Relaxed crystal structures

InAsF6 (R-3), relaxed in r2SCAN:
{"group": "R-3", "cell": {"a": 7.451, "c": 7.56}, "sites": [["In", "3a", 0, 0, 0], ["As", "3b", 0, 0, 0.5], ["F", "18f", 0.0591, 0.2131, 0.6347]]}

In8Al(AsF6)7F6 (R-3), relaxed in r2SCAN:
{"group": "R-3", "cell": {"a": 14.72, "c": 15.101}, "sites": [["In", "6c", 0, 0, 0.19], ["In", "18f", 0.0052, 0.5013, 0.2477], ["Al", "3a", 0, 0, 0], ["As", "3b", 0, 0, 0.5], ["As", "9d", 0.5, 0, 0.5], ["As", "9e", 0.5, 0, 0], ["F", "18f", 0.0223, 0.6036, 0.5692], ["F", "18f", 0.0301, 0.1081, 0.5671], ["F", "18f", 0.0325, 0.607, 0.0692], ["F", "18f", 0.0466, 0.1101, 0.0767], ["F", "18f", 0.0573, 0.2584, 0.4001], ["F", "18f", 0.057, 0.4578, 0.579], ["F", "18f", 0.0884, 0.8787, 0.7836], ["F", "18f", 0.0901, 0.8662, 0.2668]]}

In8(AsBrF5)(AsF6)7 (P1), relaxed in r2SCAN:
{"group": "P1", "cell": {"a": 10.038, "b": 10.205, "c": 10.061, "alpha": 96.7, "beta": 98.21, "gamma": 95.67}, "sites": [["In", "1a", 0, 0, 0], ["In", "1a", 0.0062, -0.0058, 0.5023], ["In", "1a", 0.0329, 0.5017, 0.0052], ["In", "1a", 0.0112, 0.4932, 0.5001], ["In", "1a", 0.4982, -0.0015, 0.0141], ["In", "1a", 0.5116, 0.0079, 0.5116], ["In", "1a", 0.5429, 0.5069, -0.0381], ["In", "1a", 0.516, 0.5093, 0.4977], ["As", "1a", 0.2416, 0.2317, 0.2559], ["As", "1a", 0.2548, 0.2457, 0.75], ["As", "1a", 0.2645, 0.7714, 0.2629], ["As", "1a", 0.2597, 0.7483, 0.7503], ["As", "1a", 0.7592, 0.2462, 0.249], ["As", "1a", 0.7702, 0.2584, 0.7575], ["As", "1a", 0.7565, 0.7482, 0.2487], ["As", "1a", 0.7635, 0.7519, 0.7461], ["Br", "1a", 0.3645, 0.416, 0.1912], ["F", "1a", 0.1475, 0.0961, 0.3012], ["F", "1a", 0.2008, 0.3335, 0.3944], ["F", "1a", 0.2778, 0.1266, 0.116], ["F", "1a", 0.3873, 0.1955, 0.3576], ["F", "1a", 0.0936, 0.2632, 0.1525], ["F", "1a", 0.3467, 0.3858, 0.709], ["F", "1a", 0.1632, 0.1053, 0.7905], ["F", "1a", 0.2041, 0.3443, 0.8833], ["F", "1a", 0.3035, 0.147, 0.6155], ["F", "1a", 0.3979, 0.217, 0.8585], ["F", "1a", 0.1113, 0.2747, 0.6416], ["F", "1a", 0.3677, 0.9117, 0.2355], ["F", "1a", 0.1641, 0.6315, 0.2929], ["F", "1a", 0.23, 0.8617, 0.4103], ["F", "1a", 0.3007, 0.6848, 0.1155], ["F", "1a", 0.4063, 0.7224, 0.3587], ["F", "1a", 0.1236, 0.8218, 0.169], ["F", "1a", 0.3542, 0.8859, 0.7082], ["F", "1a", 0.1657, 0.6099, 0.7934], ["F", "1a", 0.2243, 0.8466, 0.8922], ["F", "1a", 0.295, 0.6488, 0.6091], ["F", "1a", 0.406, 0.7097, 0.8478], ["F", "1a", 0.1136, 0.7858, 0.6529], ["F", "1a", 0.8564, 0.386, 0.2144], ["F", "1a", 0.6609, 0.1067, 0.2847], ["F", "1a", 0.7053, 0.3443, 0.3808], ["F", "1a", 0.812, 0.1466, 0.1176], ["F", "1a", 0.8969, 0.2138, 0.3627], ["F", "1a", 0.622, 0.2769, 0.1344], ["F", "1a", 0.8658, 0.394, 0.7117], ["F", "1a", 0.6749, 0.1249, 0.8054], ["F", "1a", 0.7411, 0.3623, 0.9004], ["F", "1a", 0.8004, 0.1571, 0.6159], ["F", "1a", 0.9162, 0.2197, 0.8543], ["F", "1a", 0.6237, 0.3002, 0.6644], ["F", "1a", 0.8496, 0.8866, 0.2063], ["F", "1a", 0.6632, 0.6095, 0.2908], ["F", "1a", 0.7171, 0.8468, 0.3882], ["F", "1a", 0.7955, 0.6492, 0.1081], ["F", "1a", 0.902, 0.7122, 0.3482], ["F", "1a", 0.6111, 0.7833, 0.1474], ["F", "1a", 0.853, 0.8947, 0.709], ["F", "1a", 0.672, 0.6069, 0.7823], ["F", "1a", 0.7176, 0.8426, 0.8866], ["F", "1a", 0.8062, 0.6579, 0.6055], ["F", "1a", 0.9077, 0.7162, 0.8471], ["F", "1a", 0.6167, 0.7841, 0.6453]]}

ScIn8(AsF6)7F6 (R-3), relaxed in r2SCAN:
{"group": "R-3", "cell": {"a": 14.745, "c": 15.16}, "sites": [["Sc", "3a", 0, 0, 0], ["In", "6c", 0, 0, 0.2003], ["In", "18f", 0.0051, 0.5022, 0.2458], ["As", "3b", 0, 0, 0.5], ["As", "9d", 0.5, 0, 0.5], ["As", "9e", 0.5, 0, 0], ["F", "18f", 0.0245, 0.6079, 0.5639], ["F", "18f", 0.0291, 0.1077, 0.5669], ["F", "18f", 0.0299, 0.6071, 0.0677], ["F", "18f", 0.0476, 0.1155, 0.092], ["F", "18f", 0.0595, 0.2588, 0.402], ["F", "18f", 0.0628, 0.465, 0.5793], ["F", "18f", 0.09, 0.8666, 0.2681], ["F", "18f", 0.0915, 0.8777, 0.7777]]}

Ba2SnGeF12 (R-3), no spin, relaxed in r2SCAN:
{"group": "R-3", "cell": {"a": 7.359, "c": 14.509}, "sites": [["Ba", "6c", 0, 0, 0.248], ["Ge", "3a", 0, 0, 0], ["Sn", "3b", 0, 0, 0.5], ["F", "18f", -0.0664, -0.2211, 0.0752], ["F", "18f", -0.076, -0.2393, 0.5829]]}

TlIn7(AsF6)8 (R-3), relaxed in r2SCAN:
{"group": "R-3", "cell": {"a": 14.898, "c": 15.112}, "sites": [["Tl", "3a", 0, 0, 0], ["In", "3b", 0, 0, 0.5], ["In", "9d", 0.5, 0, 0.5], ["In", "9e", 0.5, 0, 0], ["As", "6c", 0, 0, 0.2497], ["As", "18f", 0.0002, 0.5001, 0.2501], ["F", "18f", 0.0294, 0.4228, 0.8172], ["F", "18f", 0.0298, 0.4231, 0.3173], ["F", "18f", 0.0295, 0.923, 0.3171], ["F", "18f", 0.0296, 0.923, 0.8176], ["F", "18f", 0.0602, 0.804, 0.1505], ["F", "18f", 0.0599, 0.8041, 0.6506], ["F", "18f", 0.0897, 0.2273, 0.0157], ["F", "18f", 0.0896, 0.2268, 0.5158]]}

In8(BF6)(AsF6)7 (R-3), relaxed in r2SCAN:
{"group": "R-3", "cell": {"a": 14.832, "c": 14.603}, "sites": [["In", "6c", 0, 0, 0.2579], ["In", "18f", 0.0575, 0.5218, 0.7558], ["B", "3a", 0, 0, 0], ["As", "3b", 0, 0, 0.5], ["As", "9d", 0.5, 0, 0.5], ["As", "9e", 0.5, 0, 0], ["F", "18f", 0.0293, 0.6028, 0.5761], ["F", "18f", 0.0311, 0.1071, 0.5701], ["F", "18f", 0.0323, 0.1014, 0.0653], ["F", "18f", 0.0328, 0.605, 0.0725], ["F", "18f", 0.0562, 0.2553, 0.3967], ["F", "18f", 0.056, 0.2588, 0.9018], ["F", "18f", 0.0856, 0.8611, 0.7693], ["F", "18f", 0.0879, 0.8605, 0.2594]]}

In7Ga(AsF6)8 (R-3), relaxed in r2SCAN:
{"group": "R-3", "cell": {"a": 14.87, "c": 15.047}, "sites": [["In", "3a", 0, 0, 0], ["In", "9d", 0.5, 0, 0.5], ["In", "9e", 0.5, 0, 0], ["Ga", "3b", 0, 0, 0.5], ["As", "6c", 0, 0, 0.2554], ["As", "18f", 0.0007, 0.5, 0.2497], ["F", "18f", 0.0287, 0.6065, 0.8181], ["F", "18f", 0.0296, 0.1065, 0.3235], ["F", "18f", 0.0296, 0.1067, 0.8122], ["F", "18f", 0.0296, 0.6063, 0.3177], ["F", "18f", 0.0597, 0.2572, 0.6518], ["F", "18f", 0.061, 0.258, 0.1521], ["F", "18f", 0.0893, 0.8634, 0.0171], ["F", "18f", 0.0896, 0.8649, 0.5167]]}

In8(AsClF5)(AsF6)7 (P1), relaxed in r2SCAN:
{"group": "P1", "cell": {"a": 9.996, "b": 10.128, "c": 10.039, "alpha": 96.67, "beta": 97.72, "gamma": 96.11}, "sites": [["In", "1a", 0, 0, 0], ["In", "1a", 0.0082, 0, 0.5017], ["In", "1a", 0.0249, 0.5017, 0.0025], ["In", "1a", 0.0081, 0.499, 0.4982], ["In", "1a", 0.4991, 0.0035, 0.0069], ["In", "1a", 0.5106, 0.0057, 0.5048], ["In", "1a", 0.5341, 0.5104, -0.0297], ["In", "1a", 0.5125, 0.5074, 0.4977], ["As", "1a", 0.2435, 0.2364, 0.2523], ["As", "1a", 0.2567, 0.2501, 0.7523], ["As", "1a", 0.2602, 0.7649, 0.2563], ["As", "1a", 0.2577, 0.7503, 0.7487], ["As", "1a", 0.757, 0.2494, 0.2489], ["As", "1a", 0.7643, 0.2565, 0.7538], ["As", "1a", 0.7576, 0.7531, 0.2502], ["As", "1a", 0.7606, 0.7526, 0.746], ["Cl", "1a", 0.3614, 0.4132, 0.1993], ["F", "1a", 0.1476, 0.0964, 0.2925], ["F", "1a", 0.2013, 0.3337, 0.3933], ["F", "1a", 0.2819, 0.1357, 0.1105], ["F", "1a", 0.388, 0.1978, 0.3527], ["F", "1a", 0.0969, 0.2708, 0.1506], ["F", "1a", 0.3512, 0.3918, 0.7125], ["F", "1a", 0.1631, 0.1084, 0.7922], ["F", "1a", 0.211, 0.348, 0.8901], ["F", "1a", 0.3017, 0.1525, 0.6141], ["F", "1a", 0.401, 0.2175, 0.8565], ["F", "1a", 0.1128, 0.2836, 0.6486], ["F", "1a", 0.3606, 0.9073, 0.225], ["F", "1a", 0.1612, 0.6228, 0.2895], ["F", "1a", 0.2237, 0.8567, 0.4027], ["F", "1a", 0.2975, 0.6754, 0.1099], ["F", "1a", 0.4035, 0.7199, 0.3523], ["F", "1a", 0.1172, 0.8106, 0.1616], ["F", "1a", 0.3526, 0.8903, 0.7071], ["F", "1a", 0.1631, 0.6097, 0.7909], ["F", "1a", 0.2214, 0.848, 0.8914], ["F", "1a", 0.2941, 0.6516, 0.6064], ["F", "1a", 0.4042, 0.712, 0.8454], ["F", "1a", 0.1115, 0.7877, 0.6518], ["F", "1a", 0.854, 0.3907, 0.2121], ["F", "1a", 0.6593, 0.1085, 0.2868], ["F", "1a", 0.7075, 0.3477, 0.3845], ["F", "1a", 0.8056, 0.1502, 0.1137], ["F", "1a", 0.8974, 0.2159, 0.3577], ["F", "1a", 0.6169, 0.2817, 0.1397], ["F", "1a", 0.8596, 0.3957, 0.7101], ["F", "1a", 0.6694, 0.1186, 0.7989], ["F", "1a", 0.7299, 0.358, 0.8963], ["F", "1a", 0.7993, 0.1567, 0.6122], ["F", "1a", 0.9103, 0.2198, 0.8518], ["F", "1a", 0.618, 0.2954, 0.6581], ["F", "1a", 0.8528, 0.8941, 0.2105], ["F", "1a", 0.6627, 0.612, 0.2902], ["F", "1a", 0.7175, 0.8503, 0.3914], ["F", "1a", 0.7979, 0.6557, 0.1086], ["F", "1a", 0.9026, 0.7159, 0.3495], ["F", "1a", 0.6131, 0.79, 0.15], ["F", "1a", 0.853, 0.8961, 0.7089], ["F", "1a", 0.6666, 0.6073, 0.7823], ["F", "1a", 0.7164, 0.8445, 0.8877], ["F", "1a", 0.8023, 0.6578, 0.6042], ["F", "1a", 0.9046, 0.7152, 0.8457], ["F", "1a", 0.6145, 0.7871, 0.6464]]}

In8Sb(AsF6)7F6 (R-3), relaxed in r2SCAN:
{"group": "R-3", "cell": {"a": 14.934, "c": 15.184}, "sites": [["In", "6c", 0, 0, 0.2553], ["In", "18f", 0.0006, 0.4973, 0.7514], ["Sb", "3a", 0, 0, 0], ["As", "3b", 0, 0, 0.5], ["As", "9d", 0.5, 0, 0.5], ["As", "9e", 0.5, 0, 0], ["F", "18f", 0.0274, 0.6073, 0.5649], ["F", "18f", 0.0285, 0.106, 0.5671], ["F", "18f", 0.0293, 0.6062, 0.067], ["F", "18f", 0.0343, 0.1159, 0.0735], ["F", "18f", 0.0603, 0.2561, 0.4002], ["F", "18f", 0.0627, 0.2561, 0.9026], ["F", "18f", 0.0898, 0.8627, 0.2662], ["F", "18f", 0.0902, 0.8634, 0.7665]]}
